Relaxed crystal structures

RaCuSF (P4/nmm), relaxed in r2SCAN+rVV10:
{"group": "P4/nmm", "origin": 2, "cell": {"a": 4.147, "c": 9.25}, "sites": [["Ra", "2c", 0.25, 0.25, 0.3166], ["Cu", "2a", 0.75, 0.25, 0], ["S", "2c", 0.25, 0.25, 0.8638], ["F", "2b", 0.75, 0.25, 0.5]]}

PbCuSF (P4/nmm), relaxed in r2SCAN+rVV10:
{"group": "P4/nmm", "origin": 2, "cell": {"a": 3.92, "c": 8.747}, "sites": [["Pb", "2c", 0.25, 0.25, 0.3226], ["Cu", "2a", 0.75, 0.25, 0], ["S", "2c", 0.25, 0.25, 0.8419], ["F", "2b", 0.75, 0.25, 0.5]]}

PbCuSeF (P4/nmm), relaxed in r2SCAN+rVV10:
{"group": "P4/nmm", "origin": 2, "cell": {"a": 4.013, "c": 8.98}, "sites": [["Pb", "2c", 0.25, 0.25, 0.3309], ["Cu", "2a", 0.75, 0.25, 0], ["Se", "2c", 0.25, 0.25, 0.8328], ["F", "2b", 0.75, 0.25, 0.5]]}

SrCuSeF (P4/nmm), relaxed in r2SCAN+rVV10:
{"group": "P4/nmm", "origin": 2, "cell": {"a": 4.032, "c": 8.767}, "sites": [["Sr", "2c", 0.25, 0.25, 0.3386], ["Cu", "2a", 0.75, 0.25, 0], ["Se", "2c", 0.25, 0.25, 0.8307], ["F", "2b", 0.75, 0.25, 0.5]]}

CaCuTeF (P4/nmm), relaxed in r2SCAN+rVV10:
{"group": "P4/nmm", "origin": 2, "cell": {"a": 4.046, "c": 9.04}, "sites": [["Ca", "2c", 0.25, 0.25, 0.3636], ["Cu", "2a", 0.75, 0.25, 0], ["Te", "2c", 0.25, 0.25, 0.8132], ["F", "2b", 0.75, 0.25, 0.5]]}

RaCuSeF (P4/nmm), relaxed in r2SCAN+rVV10:
{"group": "P4/nmm", "origin": 2, "cell": {"a": 4.282, "c": 9.312}, "sites": [["Ra", "2c", 0.25, 0.25, 0.3242], ["Cu", "2a", 0.75, 0.25, 0], ["Se", "2c", 0.25, 0.25, 0.8555], ["F", "2b", 0.75, 0.25, 0.5]]}
